Relaxed structures from a DFT study of these cases:
- the reaction Zn* + 2 F* + 2 pyridine(g) → Zn vacancy + ZnF2(py)2(g) (py = pyridine) at a top Zn atom (originally bonded to 4 F and 1 O) on fluorinated wurtzite ZnO(10-10), with 11.9 F per nm²
- the reaction Zn(py)2* + 2 F* → Zn vacancy + ZnF2(py)2(g) (py = pyridine) at a top Zn atom (originally bonded to 4 F and 1 O) on fluorinated wurtzite ZnO(10-10), with 11.9 F per nm²
- the reaction Zn* + 2 F* → Zn vacancy + ZnF2(g) at a top Zn atom (originally bonded to 4 F and 1 O) on fluorinated wurtzite ZnO(10-10), with 11.9 F per nm²
- a top Zn atom (originally bonded to 4 F and 1 O) carrying 1 py (py = pyridine) on fluorinated wurtzite ZnO(10-10), with 11.9 F per nm²
- a top Zn atom (originally bonded to 4 F and 1 O) carrying 2 py (py = pyridine) on fluorinated wurtzite ZnO(10-10), with 11.9 F per nm²
- the reaction Zn(py)* + pyridine(g) → Zn(py)2* (py = pyridine) at a top Zn atom (originally bonded to 4 F and 1 O) on fluorinated wurtzite ZnO(10-10), with 11.9 F per nm²

They can include metastable forms and reference structures, such as a clean host or a free molecule. Learned potentials proposed many of the starting structures, and made any amorphous part.

A slab (C10F32H10N2O48Zn64), relaxed in r2SCAN+rVV10 with the first 72 atoms held:
166
Lattice="12.232 0 0 -5.4269 10.9622 0 0 0 32.5" pbc="T T F"
F 7.604 2.604 6
F 3.189 5.344 6
F -1.225 8.085 6
F 6.592 10.825 6
F 5.708 0.108 6.566
F 1.293 2.848 6.566
F 9.11 5.589 6.566
F 4.696 8.329 6.566
Zn 0.763 1.065 7.164
Zn 8.58 3.806 7.164
Zn 4.166 6.546 7.164
Zn -0.249 9.287 7.164
Zn 6.806 1.475 7.353
Zn 2.391 4.216 7.353
Zn -2.023 6.957 7.353
Zn 5.794 9.697 7.353
O 2.419 0.333 7.753
O 10.237 3.073 7.753
O 5.822 5.814 7.753
O 1.407 8.554 7.753
F 8.484 0.379 7.923
F 4.069 3.119 7.923
F -0.345 5.86 7.923
F 7.472 8.6 7.923
O 11.643 0.29 8.563
Zn 10.093 1.431 8.645
O 7.228 3.031 8.563
Zn 5.678 4.171 8.645
O 2.813 5.771 8.563
Zn 1.264 6.912 8.645
O -1.601 8.512 8.563
Zn -3.151 9.652 8.645
Zn 3.641 1.34 8.679
Zn -0.774 4.081 8.679
Zn 7.043 6.822 8.679
Zn 2.629 9.562 8.679
F 5.519 0.695 8.988
F 1.105 3.436 8.988
F 8.922 6.176 8.988
F 4.507 8.917 8.988
Zn 12.2 0.006 10.413
Zn 7.785 2.747 10.413
Zn 3.371 5.487 10.413
Zn -1.044 8.228 10.413
O 9.46 1.704 10.505
O 5.045 4.444 10.505
O 0.63 7.185 10.505
O -3.784 9.925 10.505
O 3.331 1.725 10.573
O -1.083 4.466 10.573
O 6.734 7.206 10.573
O 2.319 9.947 10.573
Zn 6.114 0.017 10.766
Zn 1.699 2.757 10.766
Zn -2.716 5.498 10.766
Zn 5.102 8.238 10.766
Zn 9.171 0.023 11.44
Zn 10.832 2.724 11.447
Zn 4.756 2.763 11.44
Zn 0.342 5.504 11.44
Zn 6.417 5.465 11.447
Zn -4.073 8.244 11.44
Zn 2.002 8.205 11.447
Zn -2.412 10.946 11.447
O 0.27 1.677 11.48
O 6.446 1.766 11.519
O 8.087 4.417 11.48
O 2.031 4.507 11.519
O -2.384 7.247 11.519
O 3.673 7.158 11.48
O -0.742 9.898 11.48
O 5.433 9.988 11.519
O 2.463 0.299 13.327
O 8.65 0.373 13.303
O 10.3 3.029 13.32
O 4.237 3.122 13.307
Zn 8.633 4.076 13.35
O 5.896 5.801 13.332
O -0.169 5.854 13.333
Zn 4.203 6.818 13.348
O 1.471 8.532 13.309
O 7.64 8.606 13.311
Zn 0.792 1.351 13.357
Zn 6.98 1.401 13.376
Zn 2.564 4.153 13.377
Zn -1.838 6.897 13.384
Zn -0.219 9.539 13.353
Zn 5.968 9.641 13.38
Zn 3.912 1.364 14.035
Zn -0.514 4.112 14.092
Zn 7.35 6.848 14.059
Zn 2.876 9.6 14.079
O 5.549 0.332 14.217
O 4.53 8.572 14.228
O 11.66 0.355 14.334
O 1.147 3.093 14.252
O 7.268 3.077 14.315
O 2.857 5.813 14.342
O 8.982 5.811 14.255
O -1.581 8.563 14.35
Zn 9.968 1.378 14.39
Zn 5.596 4.114 14.362
Zn 1.179 6.867 14.411
Zn -3.249 9.598 14.401
F 3.286 1.854 15.844
F -1.264 4.341 15.895
F 6.752 7.508 15.851
F 2.282 10.29 15.859
Zn 4.855 8.181 16.101
Zn 0.383 10.941 16.125
Zn 0.061 0.119 16.187
O 9.349 1.636 16.225
Zn 1.447 2.76 16.151
Zn 7.81 2.824 16.197
O 5.083 4.417 16.2
Zn 9.31 5.408 16.158
Zn 3.488 5.548 16.183
O 0.753 7.37 16.185
Zn -0.887 8.285 16.21
O -3.831 9.911 16.244
F 6.196 1.777 16.886
F -2.543 7.223 16.9
F 5.288 9.963 16.876
O 0.199 1.765 17.085
F 2.427 4.128 17.118
O 8.037 4.455 17.112
O -0.821 9.95 17.104
O 3.771 7.134 17.151
Zn 9.024 0.078 17.449
Zn 10.698 2.495 17.439
Zn 4.463 2.938 17.403
Zn 8.025 8.341 17.419
Zn 2.033 7.875 17.516
Zn 6.35 5.225 17.559
Zn -2.485 10.727 17.559
F 3.515 1.493 18.299
F 6.966 6.966 18.29
F 2.591 9.629 18.281
F -1.361 4.153 18.45
F 9.882 1.22 18.772
F 5.315 4.078 18.792
F -3.475 9.535 18.807
F 1.265 6.727 18.954
Zn -0.047 5.351 19.235
H 9.248 5.304 19.616
H -0.483 2.549 20.024
N 1.075 3.912 20.035
H 2.743 5.127 20.041
C -2.707 6.21 20.143
N -1.406 6.54 20.106
C 0.566 2.688 20.253
C 2.378 4.135 20.281
H 0.056 7.905 20.6
C 1.342 1.648 20.731
C -0.997 7.675 20.698
H 0.899 0.667 20.849
C 3.206 3.149 20.779
H 7.551 6.708 20.78
C 8.592 6.995 20.799
H 4.255 3.366 20.927
C 2.68 1.884 21.003
H 3.32 1.083 21.351
C -3.216 8.155 21.428
C -1.874 8.502 21.372
H -1.503 9.409 21.831
H -3.929 8.792 21.937

A slab (C10F32H10N2O48Zn64), relaxed in r2SCAN+rVV10 with the first 72 atoms held:
166
Lattice="12.232 0 0 -5.4269 10.9622 0 0 0 32.5" pbc="T T F"
F 7.604 2.604 6
F 3.189 5.344 6
F -1.225 8.085 6
F 6.592 10.825 6
F 5.708 0.108 6.566
F 1.293 2.848 6.566
F 9.11 5.589 6.566
F 4.696 8.329 6.566
Zn 0.763 1.065 7.164
Zn 8.58 3.806 7.164
Zn 4.166 6.546 7.164
Zn -0.249 9.287 7.164
Zn 6.806 1.475 7.353
Zn 2.391 4.216 7.353
Zn -2.023 6.957 7.353
Zn 5.794 9.697 7.353
O 2.419 0.333 7.753
O 10.237 3.073 7.753
O 5.822 5.814 7.753
O 1.407 8.554 7.753
F 8.484 0.379 7.923
F 4.069 3.119 7.923
F -0.345 5.86 7.923
F 7.472 8.6 7.923
O 11.643 0.29 8.563
Zn 10.093 1.431 8.645
O 7.228 3.031 8.563
Zn 5.678 4.171 8.645
O 2.813 5.771 8.563
Zn 1.264 6.912 8.645
O -1.601 8.512 8.563
Zn -3.151 9.652 8.645
Zn 3.641 1.34 8.679
Zn -0.774 4.081 8.679
Zn 7.043 6.822 8.679
Zn 2.629 9.562 8.679
F 5.519 0.695 8.988
F 1.105 3.436 8.988
F 8.922 6.176 8.988
F 4.507 8.917 8.988
Zn 12.2 0.006 10.413
Zn 7.785 2.747 10.413
Zn 3.371 5.487 10.413
Zn -1.044 8.228 10.413
O 9.46 1.704 10.505
O 5.045 4.444 10.505
O 0.63 7.185 10.505
O -3.784 9.925 10.505
O 3.331 1.725 10.573
O -1.083 4.466 10.573
O 6.734 7.206 10.573
O 2.319 9.947 10.573
Zn 6.114 0.017 10.766
Zn 1.699 2.757 10.766
Zn -2.716 5.498 10.766
Zn 5.102 8.238 10.766
Zn 9.171 0.023 11.44
Zn 10.832 2.724 11.447
Zn 4.756 2.763 11.44
Zn 0.342 5.504 11.44
Zn 6.417 5.465 11.447
Zn -4.073 8.244 11.44
Zn 2.002 8.205 11.447
Zn -2.412 10.946 11.447
O 0.27 1.677 11.48
O 6.446 1.766 11.519
O 8.087 4.417 11.48
O 2.031 4.507 11.519
O -2.384 7.247 11.519
O 3.673 7.158 11.48
O -0.742 9.898 11.48
O 5.433 9.988 11.519
O 2.463 0.299 13.326
O 8.65 0.374 13.303
O 10.3 3.029 13.321
O 4.237 3.122 13.307
Zn 8.633 4.076 13.35
O 5.895 5.8 13.332
O -0.168 5.855 13.333
Zn 4.202 6.818 13.348
O 1.472 8.533 13.309
O 7.64 8.607 13.311
Zn 0.792 1.351 13.357
Zn 6.98 1.401 13.376
Zn 2.564 4.153 13.377
Zn -1.838 6.897 13.384
Zn -0.219 9.539 13.353
Zn 5.967 9.641 13.38
Zn 3.912 1.364 14.035
Zn -0.514 4.113 14.092
Zn 7.349 6.848 14.059
Zn 2.875 9.601 14.079
O 5.549 0.333 14.217
O 4.529 8.572 14.229
O 11.659 0.355 14.334
O 1.147 3.093 14.252
O 7.269 3.077 14.316
O 2.856 5.813 14.342
O 8.981 5.812 14.255
O -1.581 8.563 14.349
Zn 9.967 1.379 14.391
Zn 5.596 4.113 14.362
Zn 1.178 6.868 14.41
Zn -3.249 9.598 14.4
F 3.285 1.851 15.845
F -1.26 4.35 15.896
F 6.751 7.508 15.851
F 2.282 10.293 15.859
Zn 4.854 8.181 16.102
Zn 0.383 10.943 16.125
Zn 0.061 0.119 16.185
O 9.35 1.637 16.227
Zn 1.447 2.761 16.151
Zn 7.811 2.824 16.198
O 5.082 4.418 16.2
Zn 9.312 5.409 16.158
Zn 3.488 5.549 16.183
O 0.753 7.375 16.184
Zn -0.888 8.287 16.209
O -3.831 9.911 16.243
F 6.196 1.779 16.89
F -2.542 7.223 16.902
F 5.288 9.963 16.877
O 0.201 1.764 17.087
F 2.428 4.128 17.119
O 8.038 4.455 17.112
O -0.824 9.952 17.102
O 3.77 7.134 17.153
Zn 9.025 0.079 17.448
Zn 10.701 2.491 17.443
Zn 4.462 2.94 17.405
Zn 8.026 8.343 17.418
Zn 2.032 7.876 17.517
Zn 6.351 5.226 17.556
Zn -2.487 10.731 17.558
F 3.514 1.496 18.303
F 6.967 6.968 18.29
F 2.591 9.631 18.281
F -1.355 4.149 18.453
F 9.883 1.218 18.774
F 5.318 4.081 18.792
F -3.477 9.539 18.807
F 1.254 6.742 18.958
Zn -0.049 5.357 19.238
H 9.25 5.275 19.622
H -0.464 2.55 20.021
N 1.084 3.925 20.035
H 2.744 5.151 20.041
C -2.716 6.187 20.145
N -1.419 6.535 20.105
C 0.583 2.697 20.252
C 2.385 4.158 20.281
H 0.025 7.922 20.589
C 1.366 1.663 20.732
C -1.026 7.679 20.689
C 3.22 3.178 20.781
H 7.536 6.66 20.784
C 8.574 6.962 20.798
H 0.931 0.68 20.85
H 4.267 3.401 20.928
C 2.702 1.91 21.006
H 3.348 1.114 21.357
C -3.25 8.133 21.418
C -1.913 8.498 21.36
H -1.555 9.412 21.812
H -3.971 8.764 21.923

A slab (C10F32H10N2O48Zn64), relaxed in r2SCAN+rVV10 with the first 72 atoms held:
166
Lattice="12.232 0 0 -5.4269 10.9622 0 0 0 32.5" pbc="T T F"
F 7.604 2.604 6
F 3.189 5.344 6
F -1.225 8.085 6
F 6.592 10.825 6
F 5.708 0.108 6.566
F 1.293 2.848 6.566
F 9.11 5.589 6.566
F 4.696 8.329 6.566
Zn 0.763 1.065 7.164
Zn 8.58 3.806 7.164
Zn 4.166 6.546 7.164
Zn -0.249 9.287 7.164
Zn 6.806 1.475 7.353
Zn 2.391 4.216 7.353
Zn -2.023 6.957 7.353
Zn 5.794 9.697 7.353
O 2.419 0.333 7.753
O 10.237 3.073 7.753
O 5.822 5.814 7.753
O 1.407 8.554 7.753
F 8.484 0.379 7.923
F 4.069 3.119 7.923
F -0.345 5.86 7.923
F 7.472 8.6 7.923
O 11.643 0.29 8.563
Zn 10.093 1.431 8.645
O 7.228 3.031 8.563
Zn 5.678 4.171 8.645
O 2.813 5.771 8.563
Zn 1.264 6.912 8.645
O -1.601 8.512 8.563
Zn -3.151 9.652 8.645
Zn 3.641 1.34 8.679
Zn -0.774 4.081 8.679
Zn 7.043 6.822 8.679
Zn 2.629 9.562 8.679
F 5.519 0.695 8.988
F 1.105 3.436 8.988
F 8.922 6.176 8.988
F 4.507 8.917 8.988
Zn 12.2 0.006 10.413
Zn 7.785 2.747 10.413
Zn 3.371 5.487 10.413
Zn -1.044 8.228 10.413
O 9.46 1.704 10.505
O 5.045 4.444 10.505
O 0.63 7.185 10.505
O -3.784 9.925 10.505
O 3.331 1.725 10.573
O -1.083 4.466 10.573
O 6.734 7.206 10.573
O 2.319 9.947 10.573
Zn 6.114 0.017 10.766
Zn 1.699 2.757 10.766
Zn -2.716 5.498 10.766
Zn 5.102 8.238 10.766
Zn 9.171 0.023 11.44
Zn 10.832 2.724 11.447
Zn 4.756 2.763 11.44
Zn 0.342 5.504 11.44
Zn 6.417 5.465 11.447
Zn -4.073 8.244 11.44
Zn 2.002 8.205 11.447
Zn -2.412 10.946 11.447
O 0.27 1.677 11.48
O 6.446 1.766 11.519
O 8.087 4.417 11.48
O 2.031 4.507 11.519
O -2.384 7.247 11.519
O 3.673 7.158 11.48
O -0.742 9.898 11.48
O 5.433 9.988 11.519
O 2.486 0.298 13.328
O 8.632 0.343 13.325
Zn 0.816 1.344 13.346
O 10.28 3.003 13.291
O 4.258 3.153 13.31
Zn 8.637 4.081 13.346
O -0.178 5.836 13.346
O 5.869 5.816 13.324
O 7.661 8.632 13.306
Zn -0.195 9.528 13.345
Zn 6.995 1.427 13.373
Zn 2.586 4.19 13.377
Zn 4.171 6.835 13.365
Zn -1.837 6.896 13.378
O 1.449 8.441 13.351
Zn 5.979 9.647 13.374
Zn 3.933 1.382 13.998
Zn -0.498 4.064 14.03
Zn 7.309 6.882 14.034
Zn 2.852 9.562 14.068
O 5.565 0.338 14.184
O 1.178 3.094 14.223
O 8.939 5.842 14.209
O 4.539 8.593 14.223
O 11.676 0.361 14.316
O 7.275 3.094 14.331
Zn 9.981 1.361 14.377
Zn 5.604 4.143 14.39
O 2.834 5.835 14.381
O -1.544 8.549 14.36
Zn -3.215 9.593 14.408
Zn 1.113 6.809 14.541
F -1.454 4.235 15.73
F 3.378 1.874 15.826
F 6.742 7.563 15.831
F 2.04 9.877 15.875
Zn 5.759 0.039 16.095
Zn 1.544 2.779 16.118
Zn 9.245 5.461 16.095
Zn 4.888 8.287 16.121
Zn 0.121 0.172 16.157
O 9.411 1.661 16.211
Zn 7.858 2.824 16.2
O 5.126 4.51 16.229
Zn 3.537 5.648 16.222
Zn -0.904 8.272 16.232
O -3.804 9.936 16.234
O 0.582 7.073 16.42
F 6.21 1.803 16.84
F -2.616 7.259 16.827
F 5.401 10.02 16.947
O 0.247 1.827 17.015
F 2.553 4.125 17.069
O 8.12 4.433 17.149
O 3.628 7.321 17.057
O -0.827 9.954 17.066
Zn 10.838 2.768 17.338
Zn 4.478 2.977 17.418
Zn 2.028 8.314 17.365
Zn 7.988 8.385 17.424
Zn 9.301 0.345 17.618
Zn 6.436 5.201 17.599
Zn -2.474 10.738 17.584
F -0.812 4.478 18.088
F 3.508 1.516 18.297
F 6.916 6.995 18.261
F 2.839 9.953 18.312
Zn 0.118 6.234 18.4
F 10.034 1.686 18.792
F 5.444 3.999 18.794
F -3.496 9.559 18.794
F 0.943 8.011 18.897
H 9.668 5.046 19.166
H 0.652 3.449 19.329
N 1.563 5.286 19.536
N -1.509 6.766 19.606
C 1.49 3.967 19.774
C -2.555 5.939 19.775
H 2.613 7.033 19.847
C 2.597 5.972 20.052
H -0.617 8.538 20.145
C -1.464 7.895 20.333
C 2.436 3.294 20.526
H 2.338 2.226 20.665
C 8.657 6.205 20.67
C 3.586 5.365 20.804
H 7.832 5.508 20.751
C 3.51 4.001 21.044
H 4.412 5.958 21.171
C -2.445 8.22 21.255
C -3.521 7.365 21.428
H 4.285 3.495 21.605
H -2.368 9.149 21.804
H 7.924 7.604 22.132

A slab (C10F32H10N2O48Zn64), relaxed in r2SCAN+rVV10 with the first 72 atoms held:
166
Lattice="12.232 0 0 -5.4269 10.9622 0 0 0 32.5" pbc="T T F"
F 7.604 2.604 6
F 3.189 5.344 6
F -1.225 8.085 6
F 6.592 10.825 6
F 5.708 0.108 6.566
F 1.293 2.848 6.566
F 9.11 5.589 6.566
F 4.696 8.329 6.566
Zn 0.763 1.065 7.164
Zn 8.58 3.806 7.164
Zn 4.166 6.546 7.164
Zn -0.249 9.287 7.164
Zn 6.806 1.475 7.353
Zn 2.391 4.216 7.353
Zn -2.023 6.957 7.353
Zn 5.794 9.697 7.353
O 2.419 0.333 7.753
O 10.237 3.073 7.753
O 5.822 5.814 7.753
O 1.407 8.554 7.753
F 8.484 0.379 7.923
F 4.069 3.119 7.923
F -0.345 5.86 7.923
F 7.472 8.6 7.923
O 11.643 0.29 8.563
Zn 10.093 1.431 8.645
O 7.228 3.031 8.563
Zn 5.678 4.171 8.645
O 2.813 5.771 8.563
Zn 1.264 6.912 8.645
O -1.601 8.512 8.563
Zn -3.151 9.652 8.645
Zn 3.641 1.34 8.679
Zn -0.774 4.081 8.679
Zn 7.043 6.822 8.679
Zn 2.629 9.562 8.679
F 5.519 0.695 8.988
F 1.105 3.436 8.988
F 8.922 6.176 8.988
F 4.507 8.917 8.988
Zn 12.2 0.006 10.413
Zn 7.785 2.747 10.413
Zn 3.371 5.487 10.413
Zn -1.044 8.228 10.413
O 9.46 1.704 10.505
O 5.045 4.444 10.505
O 0.63 7.185 10.505
O -3.784 9.925 10.505
O 3.331 1.725 10.573
O -1.083 4.466 10.573
O 6.734 7.206 10.573
O 2.319 9.947 10.573
Zn 6.114 0.017 10.766
Zn 1.699 2.757 10.766
Zn -2.716 5.498 10.766
Zn 5.102 8.238 10.766
Zn 9.171 0.023 11.44
Zn 10.832 2.724 11.447
Zn 4.756 2.763 11.44
Zn 0.342 5.504 11.44
Zn 6.417 5.465 11.447
Zn -4.073 8.244 11.44
Zn 2.002 8.205 11.447
Zn -2.412 10.946 11.447
O 0.27 1.677 11.48
O 6.446 1.766 11.519
O 8.087 4.417 11.48
O 2.031 4.507 11.519
O -2.384 7.247 11.519
O 3.673 7.158 11.48
O -0.742 9.898 11.48
O 5.433 9.988 11.519
O 2.486 0.299 13.327
O 8.63 0.342 13.324
Zn 0.817 1.348 13.347
O 10.281 3.008 13.294
O 4.258 3.155 13.311
Zn 8.636 4.082 13.346
O -0.178 5.831 13.348
O 5.869 5.814 13.324
O 7.661 8.631 13.305
Zn -0.191 9.53 13.346
Zn 6.995 1.432 13.373
Zn 2.582 4.188 13.38
Zn 4.171 6.834 13.363
Zn -1.833 6.896 13.377
O 1.454 8.443 13.351
Zn 5.977 9.641 13.369
Zn 3.934 1.382 13.995
Zn 7.302 6.884 14.035
Zn -0.506 4.068 14.053
Zn 2.853 9.565 14.074
O 5.568 0.34 14.182
O 1.172 3.097 14.231
O 8.936 5.847 14.205
O 4.539 8.591 14.226
O 11.671 0.358 14.301
O 7.277 3.095 14.337
Zn 9.979 1.36 14.369
Zn 5.604 4.144 14.396
O 2.837 5.835 14.38
O -1.532 8.544 14.361
Zn -3.202 9.585 14.397
Zn 1.117 6.81 14.534
F 3.39 1.873 15.826
F -1.481 4.239 15.753
F 6.735 7.546 15.839
F 2.042 9.889 15.884
Zn 0.122 0.134 16.128
Zn 5.756 0.052 16.096
Zn 1.549 2.774 16.126
Zn 9.218 5.478 16.09
Zn 4.885 8.283 16.123
O 9.423 1.659 16.207
Zn 7.873 2.828 16.205
O 5.131 4.524 16.234
Zn 3.537 5.657 16.222
Zn -0.896 8.278 16.243
O -3.796 9.914 16.218
O 0.592 7.074 16.41
F 6.218 1.811 16.845
F -2.609 7.263 16.837
F 5.396 10.016 16.946
O 0.284 1.768 17.008
F 2.556 4.129 17.056
O 3.618 7.328 17.064
O -0.846 9.972 17.053
O 8.119 4.438 17.155
Zn -1.341 2.735 17.317
Zn 4.484 2.991 17.42
Zn 2.025 8.329 17.375
Zn 7.997 8.394 17.431
Zn 9.304 0.351 17.619
Zn 6.44 5.213 17.614
Zn -2.49 10.771 17.566
F -0.511 4.363 18.026
F 3.497 1.542 18.298
F 6.942 7.004 18.278
F 2.855 9.956 18.329
Zn 0.206 6.198 18.365
F 10.029 1.719 18.78
F 5.439 4.016 18.802
F -3.527 9.617 18.785
F 0.864 8.058 18.86
H -2.261 4.667 19.225
H 1.017 3.483 19.295
N 1.717 5.406 19.548
N -1.488 6.556 19.537
C -2.41 5.599 19.747
C 1.772 4.084 19.784
H 2.555 7.253 19.915
H -0.881 8.477 19.95
C 2.644 6.195 20.116
C -1.635 7.733 20.166
C 2.744 3.513 20.586
C 8.734 5.785 20.579
H 2.754 2.441 20.72
H 8.013 4.986 20.691
C 3.652 5.694 20.919
C -2.692 7.985 21.025
C 3.708 4.329 21.158
C 8.589 7 21.235
H 4.386 6.374 21.331
H -2.775 8.958 21.489
H 4.499 3.905 21.763
H 7.743 7.181 21.886

A slab (C10F32H10N2O48Zn64), relaxed in r2SCAN+rVV10 with the first 72 atoms held:
166
Lattice="12.232 0 0 -5.4269 10.9622 0 0 0 32.5" pbc="T T F"
F 7.604 2.604 6
F 3.189 5.344 6
F -1.225 8.085 6
F 6.592 10.825 6
F 5.708 0.108 6.566
F 1.293 2.848 6.566
F 9.11 5.589 6.566
F 4.696 8.329 6.566
Zn 0.763 1.065 7.164
Zn 8.58 3.806 7.164
Zn 4.166 6.546 7.164
Zn -0.249 9.287 7.164
Zn 6.806 1.475 7.353
Zn 2.391 4.216 7.353
Zn -2.023 6.957 7.353
Zn 5.794 9.697 7.353
O 2.419 0.333 7.753
O 10.237 3.073 7.753
O 5.822 5.814 7.753
O 1.407 8.554 7.753
F 8.484 0.379 7.923
F 4.069 3.119 7.923
F -0.345 5.86 7.923
F 7.472 8.6 7.923
O 11.643 0.29 8.563
Zn 10.093 1.431 8.645
O 7.228 3.031 8.563
Zn 5.678 4.171 8.645
O 2.813 5.771 8.563
Zn 1.264 6.912 8.645
O -1.601 8.512 8.563
Zn -3.151 9.652 8.645
Zn 3.641 1.34 8.679
Zn -0.774 4.081 8.679
Zn 7.043 6.822 8.679
Zn 2.629 9.562 8.679
F 5.519 0.695 8.988
F 1.105 3.436 8.988
F 8.922 6.176 8.988
F 4.507 8.917 8.988
Zn 12.2 0.006 10.413
Zn 7.785 2.747 10.413
Zn 3.371 5.487 10.413
Zn -1.044 8.228 10.413
O 9.46 1.704 10.505
O 5.045 4.444 10.505
O 0.63 7.185 10.505
O -3.784 9.925 10.505
O 3.331 1.725 10.573
O -1.083 4.466 10.573
O 6.734 7.206 10.573
O 2.319 9.947 10.573
Zn 6.114 0.017 10.766
Zn 1.699 2.757 10.766
Zn -2.716 5.498 10.766
Zn 5.102 8.238 10.766
Zn 9.171 0.023 11.44
Zn 10.832 2.724 11.447
Zn 4.756 2.763 11.44
Zn 0.342 5.504 11.44
Zn 6.417 5.465 11.447
Zn -4.073 8.244 11.44
Zn 2.002 8.205 11.447
Zn -2.412 10.946 11.447
O 0.27 1.677 11.48
O 6.446 1.766 11.519
O 8.087 4.417 11.48
O 2.031 4.507 11.519
O -2.384 7.247 11.519
O 3.673 7.158 11.48
O -0.742 9.898 11.48
O 5.433 9.988 11.519
O 2.489 0.317 13.327
O 8.645 0.337 13.325
O 10.294 3.033 13.319
O 4.255 3.111 13.321
Zn 8.62 4.071 13.348
O -0.207 5.83 13.31
O 5.886 5.795 13.33
O 1.5 8.569 13.313
O 7.626 8.607 13.304
Zn 0.807 1.35 13.354
Zn 6.998 1.403 13.376
Zn 2.585 4.126 13.375
Zn 4.211 6.842 13.353
Zn -1.863 6.892 13.377
Zn -0.199 9.561 13.351
Zn 5.931 9.63 13.383
Zn 3.957 1.347 14.069
Zn -0.515 4.087 14.104
Zn 1.233 6.835 14.149
Zn 7.315 6.862 14.069
O 5.586 0.323 14.236
O 8.954 5.822 14.243
O 4.517 8.57 14.242
O 11.678 0.345 14.318
O 1.154 3.093 14.256
O 7.263 3.084 14.331
O 2.858 5.803 14.339
O -1.578 8.562 14.32
Zn 2.832 9.646 14.324
Zn 9.979 1.358 14.37
Zn 5.592 4.124 14.392
Zn -3.258 9.607 14.354
F 3.314 1.874 15.861
F -1.203 4.458 15.902
F 0.6 7.336 15.931
F 6.703 7.502 15.864
Zn 9.311 5.402 16.116
Zn 4.805 8.206 16.134
Zn 0.586 10.894 16.144
Zn 0.075 0.076 16.161
O 9.414 1.652 16.202
Zn 1.462 2.759 16.158
Zn 7.863 2.803 16.199
O 5.075 4.502 16.226
Zn 3.458 5.607 16.22
Zn -1.048 8.394 16.201
O -3.787 9.89 16.213
O 2.304 9.986 16.166
F 6.196 1.819 16.851
F -2.52 7.211 16.905
F 5.352 9.937 16.927
O 0.271 1.698 17.085
F 2.424 4.152 17.106
O 8.107 4.432 17.13
O 3.541 7.253 17.102
O -0.79 10.012 17.07
Zn 8.971 0.054 17.434
Zn 4.499 2.954 17.399
Zn 8.013 8.369 17.413
Zn 10.776 2.419 17.477
Zn 2.043 8.407 17.456
Zn -2.461 10.799 17.525
Zn 6.425 5.212 17.554
F 3.496 1.551 18.328
F 6.99 6.978 18.286
F -0.865 4.04 18.434
F 0.566 7.473 18.454
F 9.798 1.276 18.742
F 2.764 9.739 18.719
F 5.452 4.018 18.785
F -3.433 9.575 18.759
Zn -0.14 5.745 19.026
H 0.983 3.132 19.692
H 9.606 4.376 19.715
N 1.526 5.113 19.902
N -1.842 6.275 19.929
C 1.749 3.799 20.069
C 9.418 5.362 20.116
H 2.243 7.041 20.107
H -1.233 8.234 20.147
C 2.46 5.996 20.292
C -2.026 7.529 20.369
H 3.058 2.261 20.75
C 2.904 3.327 20.662
C 8.238 5.677 20.761
H 7.472 4.918 20.856
C 3.643 5.592 20.879
C -3.176 7.907 21.038
C 3.868 4.237 21.072
H 4.378 6.337 21.153
C 8.057 6.968 21.237
H -3.295 8.934 21.35
H 4.794 3.888 21.509
H 7.137 7.248 21.735
